Relaxed structures from a DFT study of an adlayer of CN on Si-terminated HfSi(210) (axes b < c < a)

They can include metastable forms and reference structures, such as a clean host or a free molecule. Learned potentials proposed many of the starting structures, and made any amorphous part.

A slab (C12Hf24N12Si24), relaxed in rev-vdW-DF2 with the first 20 atoms held:
72
Lattice="11.48 0 0 -4.7718 9.3161 0 0 0 22.5" pbc="T T F"
Si 0.788 1.233 6
Si 4.815 4.577 6
Si -1.598 5.891 6
Si 2.429 9.235 6
Hf 9.566 1.217 6.156
Hf 3.223 2.393 6.156
Hf 7.18 5.875 6.156
Hf 0.837 7.051 6.156
Hf 6.514 2.595 6.669
Hf 0.172 3.771 6.669
Hf 4.129 7.253 6.669
Hf -2.214 8.428 6.669
Si 4.923 0.411 6.825
Si 8.95 3.754 6.825
Si 2.537 5.069 6.825
Si 6.564 8.412 6.825
Si 2.329 3.303 8.543
Si 7.395 4.618 8.543
Si -0.057 7.961 8.543
Si 5.009 9.276 8.543
Hf 0.768 1.12 8.68
Hf 4.675 4.622 8.691
Hf -1.636 5.78 8.73
Hf 2.299 9.27 8.721
Hf 9.117 2.459 9.134
Hf 3.998 1.309 9.181
Hf 1.649 5.965 9.22
Si 6.445 2.458 9.349
Si 0.026 3.822 9.364
Si 4.092 7.136 9.358
Si -2.319 8.453 9.373
Hf 6.8 7.154 9.479
Si -0.277 2.049 10.881
Si 4.864 3.232 10.922
Si 2.6 7.949 11.023
Si -2.326 6.686 11.127
Hf 2.165 3.359 11.259
Hf 4.908 9.183 11.338
Hf 7.405 4.579 11.351
Hf -0.134 8.18 11.362
Hf 1.491 0.147 11.75
N 6.362 6.534 11.664
C 6.645 7.919 11.747
Hf 6.673 1.327 11.848
Si 9.057 2.535 11.848
Hf 4.422 5.724 11.845
Hf -0.706 4.607 12.05
Si 1.437 6.13 12.017
Si 3.944 1.378 12.138
N 1.149 1.954 13.044
C 0.459 2.963 12.957
C 6.17 3.179 13.004
C -1.492 8.293 13.021
N 5.804 4.33 13.123
C 2.448 5.103 13.12
Si 7.751 7.027 13.073
C 4.333 7.903 13.072
C 1.128 8.799 13.128
C 9.481 1.503 13.312
N 3.158 4.146 13.287
C 8.619 4.559 13.268
N -2.523 8.269 13.702
N 6.626 0.12 13.826
N 4.246 6.938 13.759
C 0.034 5.689 13.896
C 3.954 1.608 13.974
N 9.96 0.748 14.082
N -2.17 4.441 14.229
C 6.93 6.637 14.657
N 0.338 6.259 14.878
N 3.935 1.673 15.139
N 6.599 6.367 15.74

A slab (C12Hf24N12Si24), relaxed in rev-vdW-DF2 with the first 20 atoms held:
72
Lattice="11.48 0 0 -4.7718 9.3161 0 0 0 22.5" pbc="T T F"
Si 0.788 1.233 6
Si 4.815 4.577 6
Si -1.598 5.891 6
Si 2.429 9.235 6
Hf 9.566 1.217 6.156
Hf 3.223 2.393 6.156
Hf 7.18 5.875 6.156
Hf 0.837 7.051 6.156
Hf 6.514 2.595 6.669
Hf 0.172 3.771 6.669
Hf 4.129 7.253 6.669
Hf -2.214 8.428 6.669
Si 4.923 0.411 6.825
Si 8.95 3.754 6.825
Si 2.537 5.069 6.825
Si 6.564 8.412 6.825
Si 2.329 3.303 8.543
Si 7.395 4.618 8.543
Si -0.057 7.961 8.543
Si 5.009 9.276 8.543
Hf 0.77 1.113 8.67
Hf 4.673 4.621 8.707
Hf -1.644 5.769 8.733
Hf 2.289 9.263 8.713
Hf 4.002 1.312 9.184
Hf 9.11 2.469 9.162
Hf 1.64 5.977 9.163
Si 6.442 2.462 9.324
Si 0.025 3.81 9.353
Si 4.093 7.14 9.381
Si -2.302 8.448 9.392
Hf 6.804 7.161 9.487
Si -0.285 2.038 10.868
Si 4.849 3.211 10.914
Si 2.566 7.999 11.036
Si -2.348 6.689 11.149
Hf 2.163 3.314 11.25
Hf 7.396 4.551 11.343
Hf 4.894 9.179 11.331
Hf -0.115 8.139 11.629
Hf 1.473 0.152 11.729
N 6.371 6.53 11.701
C 6.629 7.923 11.726
Hf 6.649 1.345 11.778
Si 1.576 6.021 11.783
Si 9.054 2.499 11.902
Hf 4.433 5.688 11.9
Hf -0.717 4.57 11.992
Si 3.94 1.412 12.236
C 0.45 2.961 12.947
C 6.126 3.159 12.907
N 1.154 1.964 13.052
N 5.795 4.325 13.077
C 2.38 5.071 13.112
Si 7.733 7.061 13.072
C 4.302 7.906 13.071
C -0.096 6.615 13.246
C -1.578 8.555 13.162
C 9.583 1.485 13.349
N 3.147 4.156 13.295
C 8.605 4.483 13.265
C 1.2 8.94 13.281
N 4.211 6.948 13.768
N -2.644 8.402 13.757
N 6.747 0.283 13.892
N 10.086 0.688 14.057
C 3.952 1.664 14.075
N -0.146 5.758 14.071
N 9.239 4.292 14.251
C 6.938 6.608 14.654
N 3.961 1.769 15.237
N 6.606 6.304 15.727

A slab (C12Hf24N12Si24), relaxed in rev-vdW-DF2 with the first 20 atoms held:
72
Lattice="11.48 0 0 -4.7718 9.3161 0 0 0 22.5" pbc="T T F"
Si 0.788 1.233 6
Si 4.815 4.577 6
Si -1.598 5.891 6
Si 2.429 9.235 6
Hf 9.566 1.217 6.156
Hf 3.223 2.393 6.156
Hf 7.18 5.875 6.156
Hf 0.837 7.051 6.156
Hf 6.514 2.595 6.669
Hf 0.172 3.771 6.669
Hf 4.129 7.253 6.669
Hf -2.214 8.428 6.669
Si 4.923 0.411 6.825
Si 8.95 3.754 6.825
Si 2.537 5.069 6.825
Si 6.564 8.412 6.825
Si 2.329 3.303 8.543
Si 7.395 4.618 8.543
Si -0.057 7.961 8.543
Si 5.009 9.276 8.543
Hf 0.752 1.124 8.701
Hf 4.684 4.596 8.688
Hf -1.691 5.801 8.754
Hf 2.302 9.281 8.758
Hf 4.064 1.38 9.216
Hf 9.177 2.499 9.216
Hf 1.641 5.977 9.237
Hf 6.849 7.125 9.184
Si 0.041 3.804 9.317
Si 4.091 7.124 9.3
Si -2.271 8.519 9.376
Si 6.508 2.497 9.484
Si -0.204 2.083 11.007
Si 4.913 3.384 11.06
Si 2.739 8.025 11.068
Hf 7.373 4.651 11.253
Si -2.545 7.046 11.279
Hf -0.032 8.139 11.3
Hf 2.158 3.364 11.383
N 6.367 6.613 11.419
C 7.16 7.732 11.406
Hf 5.344 9.012 11.441
Hf -0.839 4.751 11.654
Si 3.671 1.241 11.823
Hf 4.42 5.942 11.75
Si 1.543 6.015 11.911
Hf 6.506 1.59 12.24
Si 9.136 2.479 12.196
C -0.09 6.581 12.831
C -1.454 8.978 12.828
C 0.369 3.575 13.012
C 1.317 8.709 13.034
C 2.608 5.2 13.175
C 11.277 0.271 13.258
C 6.881 3.5 13.313
N 3.467 4.344 13.275
C 4.635 7.933 13.275
N 1.185 2.926 13.627
N 7.003 4.666 13.556
N -0.81 6.01 13.74
N 4.602 6.915 13.88
N 2.018 9.201 13.869
C 5.027 1.866 14.007
C 9.388 2.48 14.036
Si -2.339 6.828 13.965
N -1.953 8.553 13.972
Hf 2.441 1.329 14.123
N 0.443 0.475 14.224
N 4.331 1.905 14.978
N 9.49 2.49 15.2
C -3.138 6.442 15.562
N 7.773 6.27 16.562

A slab (C14Hf24N14Si24), relaxed in rev-vdW-DF2 with the first 20 atoms held:
76
Lattice="11.48 0 0 -4.7718 9.3161 0 0 0 22.5" pbc="T T F"
Si 0.788 1.233 6
Si 4.815 4.577 6
Si -1.598 5.891 6
Si 2.429 9.235 6
Hf 9.566 1.217 6.156
Hf 3.223 2.393 6.156
Hf 7.18 5.875 6.156
Hf 0.837 7.051 6.156
Hf 6.514 2.595 6.669
Hf 0.172 3.771 6.669
Hf 4.129 7.253 6.669
Hf -2.214 8.428 6.669
Si 4.923 0.411 6.825
Si 8.95 3.754 6.825
Si 2.537 5.069 6.825
Si 6.564 8.412 6.825
Si 2.329 3.303 8.543
Si 7.395 4.618 8.543
Si -0.057 7.961 8.543
Si 5.009 9.276 8.543
Hf 0.735 1.113 8.72
Hf -1.643 5.787 8.677
Hf 4.692 4.604 8.775
Hf 2.3 9.265 8.766
Hf 9.165 2.468 9.202
Hf 4.003 1.297 9.293
Si 0.046 3.797 9.303
Hf 1.631 5.963 9.269
Hf 6.785 7.138 9.28
Si 6.473 2.471 9.41
Si 4.096 7.134 9.393
Si -2.345 8.47 9.366
Si -0.18 2.18 11.023
Si -2.506 6.8 11.008
Si 4.794 3.196 11.067
Si 2.423 7.9 11.053
Hf 5.084 9.197 11.149
Hf 7.466 4.555 11.19
Hf 2.151 3.458 11.3
Hf -0.204 8.113 11.304
Hf -0.804 4.805 11.648
Hf 4.539 5.87 11.838
Hf 1.419 0.044 11.854
Hf 6.967 1.222 11.895
Si 9.217 2.696 12.104
Si 3.839 1.19 12.383
Si 1.546 5.915 12.354
N 5.662 4.203 12.474
Si 6.97 7.019 12.458
N 3.353 8.875 12.519
C 6.224 3.078 12.578
C 3.877 7.731 12.558
N 10.838 0.378 13.003
C 1.667 1.883 13.044
C 3.032 4.451 13.041
C -0.803 6.539 12.987
C 0.653 9.104 13.065
N 7.891 5.506 13.232
N 8.594 2.106 13.644
C -0.709 4.11 13.74
N 1.655 2.816 13.784
N -0.713 7.417 13.787
N 6.112 0.313 13.889
N 3.717 4.941 13.889
C -2.996 8.63 13.928
C 5.827 6.973 13.959
C 4.138 1.903 14.072
C 1.756 6.58 14.073
C 10.904 0.633 14.183
C 8.1 5.308 14.409
C 8.251 2.032 14.796
N -0.7 3.855 14.886
N 5.302 7.122 14.996
N 4.336 2.339 15.136
N -2.949 8.325 15.061
N 1.916 6.974 15.159

A slab (C14Hf24N14Si24), relaxed in rev-vdW-DF2 with the first 20 atoms held:
76
Lattice="11.48 0 0 -4.7718 9.3161 0 0 0 22.5" pbc="T T F"
Si 0.788 1.233 6
Si 4.815 4.577 6
Si -1.598 5.891 6
Si 2.429 9.235 6
Hf 9.566 1.217 6.156
Hf 3.223 2.393 6.156
Hf 7.18 5.875 6.156
Hf 0.837 7.051 6.156
Hf 6.514 2.595 6.669
Hf 0.172 3.771 6.669
Hf 4.129 7.253 6.669
Hf -2.214 8.428 6.669
Si 4.923 0.411 6.825
Si 8.95 3.754 6.825
Si 2.537 5.069 6.825
Si 6.564 8.412 6.825
Si 2.329 3.303 8.543
Si 7.395 4.618 8.543
Si -0.057 7.961 8.543
Si 5.009 9.276 8.543
Hf 0.749 1.115 8.705
Hf -1.647 5.779 8.702
Hf 4.7 4.6 8.757
Hf 2.311 9.255 8.753
Hf 6.777 7.15 9.243
Hf 4.012 1.287 9.266
Hf 9.173 2.494 9.261
Si 0.043 3.822 9.334
Hf 1.616 5.958 9.254
Si 6.493 2.445 9.413
Si 4.093 7.114 9.419
Si -2.35 8.489 9.384
Si -0.157 2.13 10.972
Si 4.822 3.194 11.002
Si -2.6 6.799 10.99
Si 2.37 7.87 11.01
Hf 2.195 3.411 11.212
Hf 7.485 4.457 11.216
Hf 5.123 9.133 11.222
Hf -0.252 8.031 11.306
Hf -0.926 4.772 11.749
Hf 6.952 1.156 11.925
Hf 4.49 5.753 11.932
Hf 1.421 0.116 11.962
Si 3.915 1.191 12.258
Si 9.309 2.348 12.317
Si 1.506 5.831 12.277
Si 6.78 6.998 12.255
C 3.778 7.63 12.535
N 3.292 8.775 12.488
C 6.179 2.987 12.601
N 5.668 4.118 12.551
C 1.587 2.277 12.967
C 0.625 9.012 13.049
C 2.979 4.246 13.074
N 8.422 4.833 13.142
C -0.718 6.472 13.092
N 10.67 0.109 13.221
C -0.996 3.122 13.544
C -3.541 7.614 13.534
N 8.188 1.864 13.759
N 5.624 6.415 13.777
N 6.059 0.206 13.899
N 1.369 1.546 13.88
N -0.677 7.369 13.87
C 4.048 1.76 14.023
N -0.32 3.968 14.018
N 3.552 4.619 14.045
C 1.828 6.505 13.981
N -2.849 8.385 14.104
C 8.384 5.004 14.329
C 10.555 0.146 14.416
C 8.121 1.899 14.959
C 5.665 6.455 14.976
N 2.053 6.936 15.042
N 4.142 2.069 15.143

A slab (C14Hf24N14Si24), relaxed in rev-vdW-DF2 with the first 20 atoms held:
76
Lattice="11.48 0 0 -4.7718 9.3161 0 0 0 22.5" pbc="T T F"
Si 0.788 1.233 6
Si 4.815 4.577 6
Si -1.598 5.891 6
Si 2.429 9.235 6
Hf 9.566 1.217 6.156
Hf 3.223 2.393 6.156
Hf 7.18 5.875 6.156
Hf 0.837 7.051 6.156
Hf 6.514 2.595 6.669
Hf 0.172 3.771 6.669
Hf 4.129 7.253 6.669
Hf -2.214 8.428 6.669
Si 4.923 0.411 6.825
Si 8.95 3.754 6.825
Si 2.537 5.069 6.825
Si 6.564 8.412 6.825
Si 2.329 3.303 8.543
Si 7.395 4.618 8.543
Si -0.057 7.961 8.543
Si 5.009 9.276 8.543
Hf 0.745 1.128 8.674
Hf -1.653 5.772 8.72
Hf 4.686 4.61 8.76
Hf 2.305 9.265 8.776
Hf 6.78 7.126 9.197
Hf 4.015 1.302 9.266
Hf 9.169 2.477 9.275
Hf 1.618 5.957 9.3
Si -2.341 8.454 9.306
Si 6.483 2.472 9.405
Si 0.039 3.815 9.365
Si 4.085 7.134 9.405
Si -0.127 2.137 10.992
Si 4.791 3.246 11.037
Si -2.564 6.834 11.027
Si 2.405 7.868 11.073
Hf 7.469 4.537 11.156
Hf 5.08 9.203 11.182
Hf 2.173 3.458 11.301
Hf -0.234 8.119 11.311
Hf 1.577 0.146 11.651
Hf 6.941 1.229 11.893
Hf -0.979 4.69 11.86
Hf 4.569 5.886 11.871
Si 6.83 7.344 12.097
Si 3.925 1.257 12.348
Si 1.441 5.853 12.382
Si 9.402 2.347 12.494
C 6.22 3.09 12.54
N 5.724 4.242 12.506
N 3.281 8.856 12.488
C 3.839 7.731 12.58
C 1.582 1.884 12.988
N 8.446 5.016 13.021
C 3.037 4.452 13.056
C -0.732 6.526 13.05
C 0.643 9.107 13.059
N 10.318 0.829 13.225
N 6.209 6.774 13.644
C -3.082 8.765 13.742
N 8.226 2.175 13.834
N 1.652 2.77 13.78
N -0.735 7.457 13.794
N 6.091 0.285 13.911
C -0.661 3.916 13.93
N 3.72 4.978 13.882
C 4.132 1.928 14.066
C 1.743 6.554 14.077
C 8.452 5.227 14.21
C 10.524 0.615 14.4
C 5.837 6.722 14.787
C 7.739 2.45 14.898
N -3.066 8.504 14.887
N -0.656 3.587 15.058
N 1.939 6.983 15.144
N 4.289 2.325 15.152

A slab (C14Hf24N14Si24), relaxed in rev-vdW-DF2 with the first 20 atoms held:
76
Lattice="11.48 0 0 -4.7718 9.3161 0 0 0 22.5" pbc="T T F"
Si 0.788 1.233 6
Si 4.815 4.577 6
Si -1.598 5.891 6
Si 2.429 9.235 6
Hf 9.566 1.217 6.156
Hf 3.223 2.393 6.156
Hf 7.18 5.875 6.156
Hf 0.837 7.051 6.156
Hf 6.514 2.595 6.669
Hf 0.172 3.771 6.669
Hf 4.129 7.253 6.669
Hf -2.214 8.428 6.669
Si 4.923 0.411 6.825
Si 8.95 3.754 6.825
Si 2.537 5.069 6.825
Si 6.564 8.412 6.825
Si 2.329 3.303 8.543
Si 7.395 4.618 8.543
Si -0.057 7.961 8.543
Si 5.009 9.276 8.543
Hf 0.745 1.112 8.688
Hf -1.641 5.77 8.688
Hf 4.697 4.596 8.762
Hf 2.311 9.254 8.762
Hf 9.164 2.492 9.245
Hf 6.778 7.15 9.246
Hf 4.009 1.29 9.28
Si 0.046 3.815 9.328
Hf 1.623 5.949 9.28
Si -2.341 8.473 9.328
Si 6.482 2.453 9.419
Si 4.096 7.111 9.419
Si -0.189 2.139 10.961
Si 4.775 3.204 11.027
Si -2.575 6.796 10.961
Si 2.389 7.862 11.027
Hf 7.49 4.478 11.207
Hf 5.104 9.136 11.208
Hf 2.15 3.385 11.291
Hf -0.236 8.043 11.291
Hf 1.463 0.122 11.734
Hf -0.923 4.78 11.734
Hf 6.939 1.148 11.923
Hf 4.552 5.806 11.922
Si 3.881 1.179 12.315
Si 9.241 2.385 12.28
Si 1.496 5.838 12.314
Si 6.855 7.043 12.278
N 5.68 4.131 12.515
N 3.294 8.789 12.516
C 6.186 2.995 12.571
C 3.8 7.653 12.571
C 1.644 1.832 13.068
C 3.001 4.354 13.053
C -0.743 6.49 13.069
C 0.614 9.012 13.053
N 10.737 0.238 13.154
N 8.351 4.896 13.154
C -1.076 3.14 13.5
C -3.462 7.798 13.499
N 8.144 1.868 13.761
N 5.759 6.525 13.761
N 6.046 0.182 13.919
N 1.671 2.718 13.859
N 3.66 4.841 13.919
N -0.716 7.376 13.859
C 4.154 1.846 14.032
N -0.445 4.007 14.002
C 1.768 6.503 14.032
N -2.832 8.665 14.001
C 10.746 0.421 14.339
C 8.36 5.078 14.339
C 8.108 1.923 14.961
C 5.722 6.58 14.96
N 4.349 2.248 15.109
N 1.962 6.905 15.109
